Relaxed structures from a DFT study of interstitial C in a stack of amorphous Al2O3 between Mo(110) electrodes

They can include metastable forms and reference structures, such as a clean host or a free molecule. Learned potentials proposed many of the starting structures, and made any amorphous part.

A periodic cell (Al66CMo80O99), relaxed in r2SCAN:
246
Lattice="10.3305 0 0 -0.961 10.8722 0 0.2817 -0.5914 27.2371" pbc="T T T"
Mo 1.249 0.762 0.018
Mo 8.721 4.221 0.021
Mo 0.804 6.178 0.047
Mo 3.179 8.234 -0.001
Mo 5.447 10.577 0.039
Mo 8.916 1.449 0.059
Mo 3.626 2.842 0.058
Mo 6.085 4.988 0.086
Mo 8.535 6.881 0.053
Mo 7.01 8.672 2.119
Mo 4.357 9.362 2.142
Mo 1.748 9.998 2.139
Mo 7.755 0.53 2.182
Mo 5.084 1.211 2.168
Mo 2.465 1.848 2.153
Mo -0.152 2.537 2.186
Mo 7.502 3.205 2.204
Mo 4.863 3.918 2.16
Mo 2.243 4.561 2.172
Mo -0.371 5.202 2.187
Mo 7.282 5.965 2.201
Mo 4.615 6.628 2.193
Mo 1.981 7.257 2.169
Mo -0.649 7.951 2.193
Mo -0.879 10.675 2.19
Mo 3.894 0.164 4.392
Mo 1.273 0.813 4.412
Mo 8.949 1.506 4.422
Mo 6.295 2.213 4.392
Mo 3.66 2.87 4.406
Mo 1.027 3.525 4.389
Mo 8.715 4.227 4.413
Mo 6.065 4.919 4.419
Mo 3.427 5.574 4.404
Mo 0.792 6.253 4.396
Mo 8.463 6.956 4.364
Mo 5.806 7.648 4.394
Mo 3.179 8.316 4.402
Mo 0.56 8.968 4.407
Mo 8.217 9.676 4.412
Mo 5.575 10.356 4.381
Mo 7.732 0.551 6.618
Mo 5.122 1.158 6.62
Mo -0.157 2.54 6.647
Mo 2.251 4.589 6.619
Mo -0.395 5.239 6.59
Mo 7.252 5.919 6.613
Mo 4.635 6.661 6.617
Mo 1.981 7.283 6.649
Mo -0.647 7.972 6.595
Mo 7.009 8.675 6.604
Mo 4.362 9.343 6.62
Mo -0.874 10.685 6.621
Mo 2.468 1.855 6.668
Mo 7.54 3.244 6.655
Mo 4.885 3.88 6.68
Mo 1.755 9.985 6.651
Mo 3.365 5.472 8.739
Mo 8.514 6.989 8.688
Mo 5.742 7.599 8.722
Mo 3.851 0.107 8.808
Mo 9.111 1.524 8.783
Mo 3.711 2.783 8.818
Mo 0.483 8.952 8.823
Mo 8.094 9.756 8.774
Mo 1.305 0.71 8.907
Mo 6.224 2.136 8.928
Mo 0.96 3.676 8.873
Mo 8.781 4.296 8.857
Mo 5.988 4.968 8.873
Mo 0.767 6.238 8.863
Mo 3.132 8.157 8.88
Mo 5.577 10.427 8.904
O 7.187 3.704 9.978
C 9.064 8.528 10.107
O 2.701 4.053 10.241
O 9.804 3.082 10.282
O 1.423 7.647 10.424
O 4.436 7.745 10.72
O 1.086 0.839 11.014
O 2.981 10.62 11.027
Al 7.78 0.525 11.053
Al 4.917 1.389 11.141
O 5.483 4.944 11.191
Al 8.533 6.867 11.183
Al 4.422 9.502 11.156
Al 9.445 10.195 11.17
Al 5.378 6.588 11.633
Al 6.872 3.944 11.721
O 3.363 1.936 11.871
O 8.012 2.181 11.935
Al 2.591 3.47 11.896
Al 2.488 0.291 11.991
Al 9.578 3.222 12.128
O 8.491 4.776 12.103
O 7.029 7.099 12.074
Al 0.821 7.916 12.105
O 9.019 -0.225 12.242
O 0.483 9.626 12.254
O 0.952 3.662 12.563
O 9.686 6.997 12.557
O 5.846 1.036 12.727
O 4.03 9.383 12.933
O 4.936 6.892 13.347
O 6.279 3.507 13.373
O 3.268 4.118 13.418
O 1.887 7.498 13.545
Al 7.405 2.109 13.647
Al 9.009 5.64 13.59
O 2.999 0.218 13.75
Al 4.801 0.122 13.81
Al 6.66 7.318 13.811
Al 3.622 7.959 13.838
O 8.995 3.068 14.011
Al 7.92 10.304 13.964
Al 4.777 3.716 14.303
Al 1.618 4.248 14.255
O 7.022 8.89 14.27
O 0.152 5.425 14.482
O 7.632 6.058 14.616
O 7.789 0.697 14.68
O 10.438 -0.306 14.886
Al 1.9 -0.147 15.08
Al 1.204 6.74 15.08
O 4.605 2.218 15.194
O 1.031 3.024 15.311
O 4.411 10.418 15.338
O 5.197 5.089 15.367
O 2.429 5.52 15.41
O 3.816 7.84 15.593
Al 9.584 3.305 15.74
O 1.687 9.325 15.874
Al 6.946 -0.107 16.118
Al 3.947 6.115 16.059
Al 6.819 5.309 16.208
O 2.085 1.087 16.318
O 7.902 3.812 16.31
Al 9.877 -0.048 16.589
Al 3.751 1.61 16.581
Al 3.531 9.438 16.631
O 0.481 7.064 16.676
O 7.466 9.873 16.69
O 9.757 1.722 16.898
Al 1.376 2.651 17.117
O 6.715 6.849 17.118
O 0.228 4.135 17.247
O 6.814 1.216 17.301
Al 0.86 8.656 17.385
O 4.272 0.26 17.547
O 5.209 9.51 17.55
Al 6.729 8.506 17.648
O -0.289 9.988 17.584
O 3.148 2.881 17.708
Al 6.953 2.933 17.694
O 5.98 4.377 17.719
O 4.03 6.207 17.756
Al 0.421 5.714 17.918
O 2.618 8.664 18.091
Al 5.732 0.297 18.631
Al 9.516 1.911 18.686
O 8.274 3.137 18.944
Al 5.322 5.561 18.868
O 1.744 6.183 19.011
Al 3.256 7.196 19.011
O 0.85 2.323 19.072
O 9.378 0.259 19.199
O 5.578 2.163 19.239
O 9.536 5.932 19.164
O 0.362 8.421 19.189
Al 3.991 2.962 19.266
O 7.355 8.565 19.323
Al -0.554 9.934 19.44
Al 2.208 9.653 19.636
Al 8.389 4.757 19.695
O 4.95 7.181 19.766
O 3.983 4.618 19.853
O 3.764 10.297 19.943
O 1.886 -0.068 20.024
O 6.934 0.287 20.05
O 6.723 5.282 20.071
Al 0.808 7.032 20.314
Al 7.407 10.139 20.384
Al 1.585 1.609 20.512
Al 6.452 7.63 20.643
O 2.36 8.164 20.59
O 3.254 2.126 20.68
Al 6.519 1.874 20.892
O 9.048 9.833 21.157
O 9.111 4.583 21.353
Al 3.227 5.04 21.417
Al 4.741 10.087 21.398
O 8.115 2.019 21.517
O 6.289 9.187 21.478
O 5.648 3.304 21.62
O -0.354 7.46 21.626
O 1.914 6.143 21.682
Al 6.174 4.993 21.921
O 0.578 2.044 21.96
O 7.282 6.63 21.978
Al 9.349 2.985 22.119
O 4.607 5.864 22.146
O 5.41 0.863 22.155
Al 4.2 2.436 22.248
Al 8.989 6.153 22.16
Al 2.638 7.728 22.366
O 3.9 8.973 22.501
O 2.935 3.743 22.571
Al -0.455 9.072 22.587
O 1.378 -0.275 23.429
O 1.219 8.315 23.487
O 8.395 8.889 23.647
Al 0.682 1.326 23.66
O 9.266 3.505 23.799
O 6.16 4.735 23.768
O 8.925 6.16 23.903
O 4.38 2.186 24.017
Al 4.777 5.992 23.958
O 5.845 7.425 24.023
O 5.752 10.246 23.983
Al 5.492 0.725 24.073
O 9.295 0.961 24.059
O 3.319 7.15 24.074
Al 7.591 7.334 24.146
Al 4.61 8.793 24.197
Al 7.483 10.295 24.242
Al 2.367 3.949 24.265
O 1.161 5.309 24.441
O 6.721 1.977 24.709
O 1.474 2.497 24.712
Al 1.508 9.825 24.71
O 3.309 10.263 24.692
Al 5.472 3.431 24.856
O 3.894 4.673 24.904
Al 9.743 4.887 24.909
Al 1.664 7.03 24.879
Al 8.464 2.37 24.968
O 7.741 7.46 25.946
O 4.925 8.487 26.021
O 7.498 10.181 26.001
Mo 4.136 -0.33 27.076
Mo 1.261 2.839 27.061
Mo 3.741 5.016 27.111
Mo 0.859 8.413 27.134
Mo 6.544 1.735 27.151
Mo 6.079 7.068 27.196
Mo 8.584 8.975 27.226

A periodic cell (Al66CMo80O99), relaxed in r2SCAN:
246
Lattice="10.3305 0 0 -0.961 10.8722 0 0.2817 -0.5914 27.2371" pbc="T T T"
Mo 1.25 0.757 0.019
Mo 8.722 4.216 0.022
Mo 0.805 6.173 0.046
Mo 3.179 8.228 -0.001
Mo 5.45 10.575 0.04
Mo 8.918 1.446 0.058
Mo 3.628 2.837 0.058
Mo 6.086 4.984 0.086
Mo 8.534 6.877 0.053
Mo 7.009 8.665 2.118
Mo 4.357 9.355 2.142
Mo 1.748 9.99 2.138
Mo 7.756 0.522 2.181
Mo 5.084 1.203 2.168
Mo 2.465 1.84 2.152
Mo -0.152 2.528 2.185
Mo 7.502 3.198 2.203
Mo 4.863 3.91 2.158
Mo 2.242 4.553 2.171
Mo -0.372 5.194 2.184
Mo 7.281 5.958 2.199
Mo 4.614 6.621 2.192
Mo 1.981 7.25 2.167
Mo -0.65 7.944 2.192
Mo -0.879 10.668 2.19
Mo 3.893 0.154 4.391
Mo 1.273 0.8 4.41
Mo 8.948 1.494 4.42
Mo 6.294 2.202 4.391
Mo 3.658 2.859 4.405
Mo 1.026 3.514 4.387
Mo 8.713 4.217 4.408
Mo 6.063 4.91 4.416
Mo 3.424 5.564 4.402
Mo 0.789 6.244 4.395
Mo 8.461 6.947 4.362
Mo 5.804 7.639 4.392
Mo 3.177 8.307 4.4
Mo 0.559 8.958 4.407
Mo 8.217 9.665 4.413
Mo 5.574 10.346 4.381
Mo 7.732 0.536 6.62
Mo 5.119 1.145 6.62
Mo -0.158 2.525 6.638
Mo 7.537 3.231 6.649
Mo 2.249 4.577 6.613
Mo -0.401 5.228 6.585
Mo 7.247 5.91 6.608
Mo 4.631 6.651 6.612
Mo 1.977 7.271 6.647
Mo 9.678 7.956 6.601
Mo 7.009 8.662 6.604
Mo 4.359 9.333 6.619
Mo -0.875 10.668 6.622
Mo 2.466 1.839 6.666
Mo 4.881 3.866 6.676
Mo 1.751 9.97 6.655
Mo 3.363 5.46 8.733
Mo 8.507 6.976 8.702
Mo 5.738 7.591 8.714
Mo 3.851 0.095 8.812
Mo 9.107 1.498 8.771
Mo 3.704 2.77 8.815
Mo 8.771 4.28 8.834
Mo 0.484 8.932 8.83
Mo 8.096 9.727 8.784
Mo 1.301 0.686 8.913
Mo 6.217 2.116 8.932
Mo 0.962 3.662 8.851
Mo 5.987 4.958 8.854
Mo 0.766 6.224 8.86
Mo 3.127 8.143 8.883
Mo 5.579 10.413 8.9
O 7.177 3.684 9.967
C 9.057 8.471 10.122
O 9.8 3.066 10.248
O 2.691 4.04 10.236
O 1.42 7.621 10.426
O 4.431 7.744 10.717
Al 7.803 0.512 11.049
O 1.081 0.81 11.018
O 2.99 10.621 11.037
Al 4.426 9.498 11.15
Al 4.914 1.394 11.151
O 5.458 4.974 11.151
Al 8.561 6.742 11.22
Al 9.45 10.153 11.173
Al 5.385 6.608 11.638
Al 6.823 3.965 11.684
O 3.35 1.93 11.874
Al 2.571 3.462 11.892
Al 2.485 0.27 11.992
O 8.058 2.167 11.971
O 8.451 4.8 12.012
Al 9.569 3.246 12.05
O 7.04 7.101 12.058
Al 0.803 7.866 12.116
O 9.029 -0.246 12.239
O 0.489 9.59 12.256
O 0.924 3.661 12.552
O 9.714 6.888 12.578
O 5.85 1.057 12.749
O 4.045 9.38 12.932
O 6.243 3.536 13.335
O 3.243 4.12 13.413
O 4.959 6.898 13.353
Al 7.365 2.144 13.635
Al 8.983 5.423 13.644
O 1.9 7.489 13.551
O 3.006 0.212 13.749
Al 4.806 0.108 13.802
Al 6.704 7.321 13.8
Al 3.634 7.954 13.839
O 8.93 3.338 14.01
Al 7.931 10.318 13.964
Al 4.757 3.742 14.302
Al 1.605 4.251 14.265
O 7.034 8.902 14.271
O 0.161 5.416 14.528
O 7.624 6.03 14.614
O 7.83 0.76 14.676
O 10.447 -0.284 14.887
Al 1.908 -0.136 15.084
Al 1.204 6.74 15.082
O 4.609 2.251 15.203
O 1 3.014 15.301
O 4.433 10.44 15.335
O 5.189 5.098 15.373
O 2.436 5.52 15.422
O 3.821 7.854 15.596
Al 9.582 3.371 15.774
O 1.7 9.346 15.881
Al 6.962 -0.07 16.114
Al 3.947 6.13 16.068
Al 6.81 5.325 16.216
O 2.093 1.104 16.315
O 7.899 3.834 16.351
Al 9.887 -0.022 16.591
Al 3.756 1.632 16.583
Al 3.543 9.455 16.631
O 0.495 7.082 16.681
O 7.472 9.901 16.683
O 9.763 1.747 16.91
Al 1.368 2.653 17.118
O 6.717 6.871 17.11
O 0.242 4.157 17.248
O 6.823 1.238 17.305
Al 0.87 8.675 17.386
O 4.282 0.279 17.542
Al 6.734 8.526 17.642
O 5.217 9.531 17.554
O -0.283 10.005 17.584
O 3.142 2.893 17.713
Al 6.94 2.951 17.721
O 5.966 4.395 17.73
O 4.032 6.229 17.764
Al 0.431 5.737 17.923
O 2.625 8.685 18.097
Al 5.739 0.306 18.63
Al 9.513 1.924 18.698
Al 5.314 5.577 18.88
O 8.273 3.152 18.96
O 1.75 6.2 19.019
Al 3.258 7.218 19.018
O 0.847 2.339 19.079
O 9.38 0.269 19.2
O 5.585 2.182 19.236
O 9.538 5.944 19.162
O 0.365 8.435 19.189
Al 3.994 2.976 19.266
O 7.357 8.578 19.321
Al -0.551 9.947 19.441
Al 2.21 9.67 19.641
Al 8.391 4.774 19.7
O 4.948 7.196 19.778
O 3.983 4.63 19.858
O 3.767 10.314 19.944
O 1.888 -0.052 20.026
O 6.939 0.3 20.049
O 6.726 5.305 20.076
Al 0.812 7.049 20.318
Al 7.41 10.149 20.385
Al 1.589 1.624 20.515
Al 6.458 7.639 20.643
O 2.36 8.182 20.597
O 3.261 2.136 20.679
Al 6.526 1.883 20.897
O 9.051 9.843 21.157
O 9.113 4.594 21.355
Al 3.228 5.051 21.422
Al 4.744 10.096 21.4
O 8.122 2.023 21.522
O 6.293 9.197 21.478
O 5.655 3.314 21.621
O -0.352 7.47 21.628
O 1.918 6.157 21.686
Al 6.178 5.004 21.928
O 0.582 2.054 21.963
O 7.287 6.641 21.986
Al 9.353 2.994 22.121
O 5.415 0.873 22.156
Al 4.205 2.446 22.248
O 4.61 5.871 22.151
Al 8.995 6.163 22.165
Al 2.64 7.74 22.371
O 3.904 8.982 22.503
O 2.937 3.75 22.571
Al -0.454 9.081 22.589
O 1.38 -0.268 23.429
O 1.22 8.323 23.491
O 8.397 8.895 23.647
Al 0.683 1.331 23.661
O 9.267 3.51 23.801
O 6.164 4.743 23.773
O 8.93 6.167 23.906
O 4.381 2.193 24.017
Al 4.778 5.999 23.963
O 5.846 7.432 24.024
O 5.753 10.252 23.985
Al 5.492 0.731 24.076
O 9.297 0.965 24.06
O 3.32 7.158 24.076
Al 7.593 7.338 24.144
Al 4.612 8.8 24.199
Al 7.485 10.3 24.243
Al 2.369 3.953 24.266
O 1.163 5.313 24.441
O 6.722 1.982 24.709
O 1.477 2.501 24.713
Al 1.508 9.832 24.712
O 3.31 10.268 24.693
Al 5.474 3.437 24.859
O 3.895 4.678 24.904
Al 9.745 4.891 24.912
Al 1.665 7.035 24.88
Al 8.465 2.373 24.968
O 7.741 7.457 25.945
O 4.923 8.488 26.023
O 7.501 10.179 26.001
Mo 4.139 -0.335 27.076
Mo 6.546 1.731 27.149
Mo 1.264 2.834 27.057
Mo 3.741 5.012 27.11
Mo 0.86 8.409 27.135
Mo 6.079 7.065 27.195
Mo 8.584 8.97 27.225

A periodic cell (Al66CMo80O99), relaxed in r2SCAN:
246
Lattice="10.3305 0 0 -0.961 10.8722 0 0.2817 -0.5914 27.2371" pbc="T T T"
Mo 1.244 0.752 0.017
Mo 8.717 4.211 0.021
Mo 0.799 6.169 0.047
Mo 3.175 8.226 -0.002
Mo 5.443 10.567 0.039
Mo 8.912 1.441 0.059
Mo 3.62 2.832 0.057
Mo 6.077 4.976 0.087
Mo 8.527 6.869 0.054
Mo 6.998 8.656 2.119
Mo 4.346 9.345 2.142
Mo 1.737 9.982 2.137
Mo 7.744 0.512 2.182
Mo 5.073 1.193 2.166
Mo 2.454 1.832 2.151
Mo -0.164 2.519 2.186
Mo 7.49 3.188 2.202
Mo 4.852 3.901 2.158
Mo 2.23 4.544 2.17
Mo -0.383 5.185 2.185
Mo 7.271 5.949 2.201
Mo 4.603 6.611 2.191
Mo 1.969 7.241 2.167
Mo -0.66 7.935 2.193
Mo -0.891 10.659 2.19
Mo 3.878 0.142 4.389
Mo 1.256 0.79 4.411
Mo 8.932 1.484 4.422
Mo 6.279 2.189 4.39
Mo 3.643 2.848 4.402
Mo 1.009 3.503 4.387
Mo 8.699 4.205 4.41
Mo 6.049 4.898 4.416
Mo 3.409 5.552 4.401
Mo 0.773 6.233 4.395
Mo 8.445 6.936 4.362
Mo 5.789 7.626 4.391
Mo 3.162 8.294 4.402
Mo 0.542 8.946 4.406
Mo 8.201 9.653 4.412
Mo 5.56 10.333 4.378
Mo 7.716 0.521 6.62
Mo 5.104 1.127 6.613
Mo 7.517 3.218 6.648
Mo 2.229 4.563 6.609
Mo 9.911 5.216 6.585
Mo 7.228 5.895 6.612
Mo 4.616 6.634 6.614
Mo 1.958 7.257 6.646
Mo 9.658 7.943 6.602
Mo 6.988 8.647 6.606
Mo 4.344 9.314 6.616
Mo 1.728 9.956 6.65
Mo 9.433 10.657 6.621
Mo 2.444 1.826 6.663
Mo 10.15 2.507 6.65
Mo 4.864 3.853 6.673
Mo 3.348 5.444 8.735
Mo 8.487 6.959 8.702
Mo 5.717 7.568 8.724
Mo 3.819 0.064 8.789
Mo 9.063 1.457 8.784
Mo 3.69 2.76 8.797
Mo 0.955 3.66 8.844
Mo 8.75 4.263 8.827
Mo 0.455 8.927 8.83
Mo 8.066 9.708 8.779
Mo 1.262 0.677 8.911
Mo 6.215 2.095 8.924
Mo 5.977 4.931 8.868
Mo 0.746 6.212 8.861
Mo 3.1 8.115 8.875
Mo 5.555 10.398 8.916
O 7.172 3.651 9.982
C 9.029 8.47 10.125
O 9.791 3.054 10.231
O 2.693 4.017 10.236
O 1.399 7.641 10.427
O 4.409 7.675 10.71
O 1.033 0.817 11.028
Al 4.821 1.335 11.04
O 2.894 10.557 11.007
Al 4.354 9.444 11.107
O 5.475 4.909 11.217
Al 8.546 6.74 11.216
Al 9.367 10.178 11.173
Al 7.537 0.55 11.263
Al 5.389 6.561 11.641
Al 6.85 3.893 11.717
O 3.341 1.899 11.891
Al 2.598 3.451 11.895
Al 2.436 0.25 11.994
Al 9.613 3.28 12.001
O 8.467 4.794 12.033
O 8.074 2.226 12.055
O 7.032 7.097 12.062
Al 0.779 7.89 12.112
O 8.938 -0.233 12.247
O 0.407 9.602 12.279
O 5.892 0.87 12.505
O 0.948 3.678 12.552
O 9.703 6.897 12.577
O 4.027 9.322 12.893
O 6.279 3.457 13.391
O 3.269 4.115 13.413
O 4.961 6.869 13.358
O 1.887 7.501 13.542
Al 9.019 5.473 13.642
Al 4.847 0.063 13.717
O 3.033 0.175 13.729
Al 7.599 2.32 13.806
Al 6.699 7.323 13.8
Al 3.629 7.919 13.824
Al 7.927 10.319 13.973
O 9.024 3.402 14.074
Al 4.775 3.729 14.312
Al 1.636 4.277 14.267
O 7.02 8.908 14.284
O 0.188 5.445 14.542
O 7.639 6.035 14.61
O 7.846 0.795 14.68
O 10.455 -0.272 14.878
Al 1.926 -0.15 15.064
Al 1.226 6.772 15.094
O 4.611 2.239 15.192
O 1.054 3.054 15.333
O 4.453 10.446 15.286
O 5.209 5.092 15.375
O 2.466 5.551 15.407
O 3.838 7.86 15.584
Al 9.647 3.438 15.83
O 1.704 9.328 15.87
Al 6.965 -0.062 16.105
Al 3.977 6.139 16.066
Al 6.828 5.331 16.215
O 2.1 1.088 16.302
O 7.913 3.824 16.341
Al 9.913 -0.003 16.587
Al 3.764 1.619 16.565
Al 3.56 9.457 16.603
O 0.506 7.087 16.695
O 7.491 9.927 16.672
O 9.802 1.768 16.917
Al 1.396 2.645 17.133
O 6.737 6.888 17.088
O 6.83 1.245 17.295
O 0.265 4.173 17.28
Al 0.885 8.681 17.39
O 4.301 0.27 17.517
O 5.234 9.538 17.523
Al 6.758 8.54 17.624
O -0.273 10.006 17.584
O 3.161 2.876 17.711
Al 6.946 2.952 17.732
O 5.992 4.41 17.726
O 4.048 6.232 17.763
Al 0.443 5.757 17.942
O 2.642 8.69 18.089
Al 5.751 0.309 18.618
Al 9.533 1.933 18.705
Al 5.322 5.571 18.887
O 8.291 3.158 18.954
O 1.767 6.207 19.028
Al 3.275 7.226 19.016
O 0.869 2.344 19.086
O 9.397 0.278 19.199
O 5.6 2.191 19.224
O 9.543 5.956 19.171
O 0.387 8.443 19.195
Al 4.002 2.97 19.268
O 7.366 8.592 19.31
Al -0.54 9.95 19.443
Al 2.221 9.67 19.639
Al 8.402 4.777 19.705
O 4.964 7.196 19.776
O 3.986 4.626 19.854
O 3.78 10.317 19.933
O 1.9 -0.05 20.026
O 6.949 0.309 20.034
O 6.731 5.286 20.075
Al 0.832 7.057 20.33
Al 7.42 10.162 20.38
Al 1.601 1.623 20.525
Al 6.47 7.653 20.638
O 2.38 8.185 20.597
O 3.275 2.13 20.68
Al 6.534 1.884 20.895
O 9.059 9.845 21.155
O 9.126 4.597 21.358
Al 3.232 5.052 21.421
Al 4.749 10.099 21.397
O 8.135 2.026 21.509
O 6.303 9.21 21.471
O 5.661 3.313 21.618
O -0.343 7.476 21.629
O 1.925 6.162 21.687
Al 6.184 5.006 21.923
O 0.589 2.054 21.966
O 7.294 6.645 21.967
Al 9.361 2.996 22.123
O 4.614 5.87 22.146
O 5.427 0.873 22.152
Al 4.213 2.447 22.249
Al 9 6.169 22.162
Al 2.651 7.742 22.376
O 3.915 8.983 22.5
O 2.94 3.749 22.566
Al -0.447 9.085 22.592
O 1.384 -0.268 23.428
O 1.228 8.325 23.49
O 8.401 8.895 23.648
Al 0.686 1.33 23.665
O 9.268 3.51 23.802
O 6.168 4.742 23.767
O 8.928 6.167 23.903
O 4.385 2.19 24.014
Al 4.784 5.998 23.961
O 5.853 7.431 24.015
O 5.757 10.251 23.984
Al 5.496 0.728 24.078
O 9.3 0.964 24.058
O 3.326 7.158 24.074
Al 7.598 7.342 24.151
Al 4.618 8.799 24.2
Al 7.488 10.299 24.245
Al 2.37 3.955 24.264
O 1.163 5.314 24.433
O 6.725 1.981 24.705
O 1.48 2.503 24.712
Al 1.512 9.831 24.715
O 3.314 10.264 24.689
Al 5.477 3.437 24.858
O 3.898 4.676 24.898
Al 9.745 4.892 24.912
Al 1.67 7.032 24.882
Al 8.467 2.372 24.97
O 7.738 7.453 25.948
O 4.925 8.477 26.02
O 7.497 10.173 26.001
Mo 4.131 -0.34 27.077
Mo 6.54 1.725 27.149
Mo 1.257 2.83 27.054
Mo 3.735 5.005 27.111
Mo 0.853 8.404 27.135
Mo 6.073 7.056 27.196
Mo 8.578 8.965 27.229
